Relaxed point defects in Hf3ZrC2 (R-3m)

Each is one defect in a periodic cell, named by the atoms that it adds and removes. Nearby atoms may have rearranged, and its site needn't be the most stable one. Unless it was free, the lattice is the bulk crystal's, which may come from another functional.

One interstitial H atom (C4HHf6Zr2), relaxed in r2SCAN with the lattice free:
13
Lattice="3.2884 -1.9203 -5.247 0.0188 -3.808 5.247 -6.5823 -3.8002 5.2306" pbc="T T T"
Hf -1.68 -4.693 -1.229
Hf 1.594 -4.688 -1.211
Hf -0.039 -1.861 -1.211
C -0.045 -5.658 -0.004
C 3.256 -5.662 0.005
C 1.602 -2.798 0.005
Zr -0.044 -3.749 1.289
H -1.689 -4.698 2.62
Zr -3.334 -5.648 3.951
C -1.68 -6.602 5.243
Hf -3.339 -7.536 6.451
Hf -4.972 -4.708 6.451
Hf -1.698 -4.704 6.469

O in place of one C atom (C15Hf24OZr8), relaxed in r2SCAN:
48
Lattice="0 7.6133 5.2797 6.5933 -3.8066 5.2797 6.5933 3.8066 -5.2797" pbc="T T T"
Zr 6.589 3.794 -1.302
Hf 1.656 0.962 -1.232
Hf 4.937 0.962 -1.232
Hf 8.241 0.958 -1.229
Hf 11.538 0.958 -1.229
Hf 3.297 3.78 -1.234
Hf 9.89 3.795 -1.237
Hf 4.962 6.668 -1.226
Hf 8.237 6.679 -1.226
Hf 6.598 9.505 -1.232
C 0.014 0 0
O 3.297 0 0
C 6.579 0 0
C 9.89 0 0
C 1.651 2.845 -0.001
C 4.942 2.845 -0.001
C 8.242 2.855 0.001
C 11.538 2.855 0.001
C 6.593 5.71 0
C 9.89 5.71 0.013
Hf 6.589 1.915 1.232
Hf 4.95 4.741 1.226
Hf 8.225 4.752 1.226
Zr 3.297 1.923 1.32
Zr 9.89 1.899 1.292
Zr 6.598 7.625 1.302
Zr 6.598 -0.012 3.978
Zr 3.297 5.691 3.96
Hf 6.589 5.698 4.048
Zr 9.89 5.714 3.987
Hf 4.95 2.873 4.054
Hf 8.225 2.861 4.054
C 6.593 1.903 5.28
C 9.89 1.903 5.267
C 1.651 4.769 5.281
C 4.942 4.769 5.281
C 8.242 4.759 5.279
C 11.538 4.759 5.279
Hf 6.598 -1.892 6.511
Hf 4.962 0.945 6.506
Hf 8.237 0.934 6.505
Hf 3.297 3.833 6.514
Hf 9.89 3.818 6.516
Hf 1.656 6.651 6.512
Hf 4.937 6.651 6.512
Hf 8.241 6.655 6.508
Hf 11.538 6.655 6.508
Zr 6.589 3.819 6.582

As in place of one C atom (AsC15Hf24Zr8), relaxed in r2SCAN:
48
Lattice="0 7.6133 5.2797 6.5933 -3.8066 5.2797 6.5933 3.8066 -5.2797" pbc="T T T"
Hf 1.863 1.076 -1.324
Hf 11.323 1.076 -1.324
Zr 6.593 3.807 -1.318
Hf 6.593 9.268 -1.324
Hf 4.953 0.961 -1.223
Hf 8.234 0.961 -1.223
Hf 3.309 3.809 -1.223
Hf 9.878 3.809 -1.223
Hf 4.949 6.65 -1.223
Hf 8.238 6.65 -1.223
As 0 0 0
C 3.337 0 0
C 6.593 0 0
C 9.85 0 0
C 1.669 2.89 0
C 4.964 2.866 0.012
C 8.223 2.866 0.012
C 3.297 5.71 0
C 6.593 5.688 0.012
C 4.925 8.53 0
Hf 6.593 1.927 1.24
Hf 4.966 4.746 1.24
Hf 8.221 4.746 1.24
Zr 3.316 1.915 1.309
Zr 9.87 1.915 1.309
Zr 6.593 7.591 1.309
Zr 6.593 0.023 3.97
Hf 4.966 2.867 4.039
Hf 8.221 2.867 4.039
Zr 3.316 5.699 3.97
Hf 6.593 5.686 4.039
Zr 9.87 5.699 3.97
C 4.925 -0.917 5.28
C 3.297 1.903 5.28
C 6.593 1.925 5.268
C 1.669 4.723 5.28
C 4.964 4.747 5.268
C 8.223 4.747 5.268
Hf 4.949 0.963 6.502
Hf 8.238 0.963 6.502
Hf 3.309 3.804 6.502
Hf 9.878 3.804 6.502
Hf 4.953 6.652 6.502
Hf 8.234 6.652 6.502
Hf 6.593 -1.655 6.604
Zr 6.593 3.807 6.598
Hf 1.863 6.538 6.604
Hf 11.323 6.538 6.604

N in place of one C atom (C15Hf24NZr8), relaxed in r2SCAN:
48
Lattice="0 7.6133 5.2797 6.5933 -3.8066 5.2797 6.5933 3.8066 -5.2797" pbc="T T T"
Zr 6.591 3.8 -1.298
Hf 1.677 0.951 -1.219
Hf 4.917 0.951 -1.219
Hf 8.246 0.958 -1.229
Hf 11.534 0.958 -1.229
Hf 3.297 3.786 -1.229
Hf 9.89 3.794 -1.231
Hf 4.959 6.668 -1.226
Hf 8.234 6.673 -1.227
Hf 6.597 9.506 -1.229
C 0.012 0 0
N 3.297 0 0
C 6.581 0 0
C 9.89 0 0
C 1.651 2.848 0
C 4.942 2.848 0
C 8.24 2.854 0
C 6.593 5.71 0
C 9.89 5.711 0.005
C 4.946 8.566 0
Hf 6.589 1.914 1.229
Hf 4.953 4.747 1.227
Hf 8.227 4.752 1.226
Zr 3.297 1.895 1.296
Zr 9.89 1.9 1.293
Zr 6.596 7.62 1.298
Zr 6.596 -0.006 3.982
Zr 3.297 5.718 3.984
Zr 9.89 5.713 3.987
Hf 4.953 2.867 4.053
Hf 8.227 2.861 4.053
Hf 6.589 5.699 4.051
C 4.946 -0.953 5.28
C 6.593 1.903 5.28
C 9.89 1.902 5.275
C 1.651 4.766 5.279
C 4.942 4.766 5.279
C 8.24 4.759 5.28
Hf 6.597 -1.892 6.508
Hf 4.959 0.945 6.506
Hf 8.234 0.94 6.507
Hf 3.297 3.827 6.509
Hf 9.89 3.82 6.51
Hf 1.677 6.662 6.498
Hf 4.917 6.662 6.498
Hf 8.246 6.655 6.508
Hf 11.534 6.655 6.508
Zr 6.591 3.813 6.577

Cl in place of one C atom (C15ClHf24Zr8), relaxed in r2SCAN:
48
Lattice="0 7.6133 5.2797 6.5933 -3.8066 5.2797 6.5933 3.8066 -5.2797" pbc="T T T"
Hf 5.086 1.045 -1.323
Zr 6.596 3.806 -1.294
Hf 8.257 0.961 -1.216
Hf 11.522 0.961 -1.216
Hf 3.297 3.791 -1.25
Hf 9.89 3.797 -1.229
Hf 4.958 6.67 -1.236
Hf 8.233 6.672 -1.218
Hf 6.583 9.496 -1.244
Cl 3.297 0 0
C 6.607 0 0
C 9.89 0 0
C 13.173 0 0
C 4.953 2.861 -0.003
C 8.253 2.863 0.018
C 11.527 2.863 0.018
C 6.593 5.71 0
C 9.89 5.702 0.032
C 8.234 8.559 0.003
Hf 6.604 1.924 1.244
Hf 4.954 4.748 1.218
Hf 8.228 4.75 1.236
Zr 9.89 1.906 1.303
Zr 6.59 7.614 1.294
Hf 8.101 10.375 1.323
Zr 3.297 2.065 1.393
Zr 3.297 5.548 3.887
Hf 8.101 -2.762 3.956
Zr 6.59 -0.001 3.986
Hf 8.228 2.863 4.044
Hf 6.604 5.689 4.035
Zr 9.89 5.707 3.977
Hf 4.954 2.865 4.062
C 9.89 1.911 5.247
C 8.234 -0.946 5.277
C 6.593 1.903 5.28
C 4.953 4.752 5.283
C 8.253 4.751 5.261
C 11.527 4.751 5.261
Hf 6.583 -1.882 6.524
Hf 4.958 0.944 6.515
Hf 8.233 0.941 6.498
Hf 3.297 3.822 6.529
Hf 9.89 3.816 6.509
Hf 8.257 6.652 6.496
Hf 11.522 6.652 6.496
Zr 6.596 3.807 6.574
Hf 5.086 6.568 6.603

F in place of one C atom (C15FHf24Zr8), relaxed in r2SCAN:
48
Lattice="0 7.6133 5.2797 6.5933 -3.8066 5.2797 6.5933 3.8066 -5.2797" pbc="T T T"
Hf 5.026 1.005 -1.312
Zr 6.583 3.79 -1.297
Hf 8.24 0.957 -1.221
Hf 11.54 0.957 -1.221
Hf 3.297 3.772 -1.244
Hf 9.89 3.797 -1.245
Hf 4.963 6.667 -1.227
Hf 8.24 6.691 -1.221
Hf 6.603 9.507 -1.236
C 0.018 0 0
F 3.297 0 0
C 6.575 0 0
C 9.89 0 0
C 1.657 2.832 -0.005
C 4.936 2.832 -0.005
C 8.247 2.859 0.011
C 11.532 2.859 0.011
C 6.593 5.71 0
C 9.89 5.708 0.025
Hf 6.584 1.913 1.236
Hf 4.947 4.729 1.221
Hf 8.224 4.753 1.227
Zr 9.89 1.902 1.294
Zr 6.604 7.63 1.297
Hf 8.161 10.414 1.312
Zr 3.297 1.996 1.38
Zr 3.297 5.618 3.899
Hf 8.161 -2.801 3.968
Zr 6.604 -0.016 3.982
Hf 6.584 5.701 4.043
Zr 9.89 5.711 3.985
Hf 4.947 2.884 4.059
Hf 8.224 2.861 4.052
C 6.593 1.903 5.28
C 9.89 1.905 5.254
C 1.657 4.781 5.285
C 4.936 4.781 5.285
C 8.247 4.754 5.268
C 11.532 4.754 5.268
Hf 6.603 -1.894 6.516
Hf 4.963 0.946 6.507
Hf 8.24 0.923 6.501
Hf 3.297 3.842 6.524
Hf 9.89 3.816 6.525
Hf 8.24 6.657 6.5
Hf 11.54 6.657 6.5
Zr 6.583 3.823 6.577
Hf 5.026 6.608 6.592

B in place of one C atom (BC15Hf24Zr8), relaxed in r2SCAN:
48
Lattice="0 7.6133 5.2797 6.5933 -3.8066 5.2797 6.5933 3.8066 -5.2797" pbc="T T T"
Zr 6.593 3.807 -1.305
Hf 1.7 0.981 -1.244
Hf 4.94 0.958 -1.229
Hf 8.247 0.958 -1.229
Hf 11.487 0.981 -1.244
Hf 3.299 3.799 -1.229
Hf 9.887 3.799 -1.229
Hf 4.953 6.663 -1.229
Hf 8.234 6.663 -1.229
Hf 6.593 9.457 -1.244
B 0 0 0
C 3.315 0 0
C 6.593 0 0
C 9.872 0 0
C 1.657 2.871 0
C 4.949 2.858 -0.003
C 8.237 2.858 -0.003
C 3.297 5.71 0
C 6.593 5.705 -0.003
C 4.936 8.549 0
Hf 6.593 1.92 1.229
Hf 4.959 4.75 1.229
Hf 8.227 4.75 1.229
Zr 3.302 1.907 1.291
Zr 9.884 1.907 1.291
Zr 6.593 7.607 1.291
Zr 6.593 0.006 3.988
Zr 3.302 5.707 3.988
Zr 9.884 5.707 3.988
Hf 4.959 2.863 4.051
Hf 8.227 2.863 4.051
Hf 6.593 5.693 4.051
C 4.936 -0.936 5.28
C 3.297 1.903 5.28
C 6.593 1.908 5.283
C 1.657 4.743 5.28
C 4.949 4.756 5.283
C 8.237 4.756 5.283
Hf 6.593 -1.844 6.524
Hf 4.953 0.95 6.508
Hf 8.234 0.95 6.508
Hf 3.299 3.814 6.508
Hf 9.887 3.814 6.508
Hf 1.7 6.632 6.524
Hf 11.487 6.632 6.524
Hf 4.94 6.656 6.508
Hf 8.247 6.656 6.508
Zr 6.593 3.807 6.585
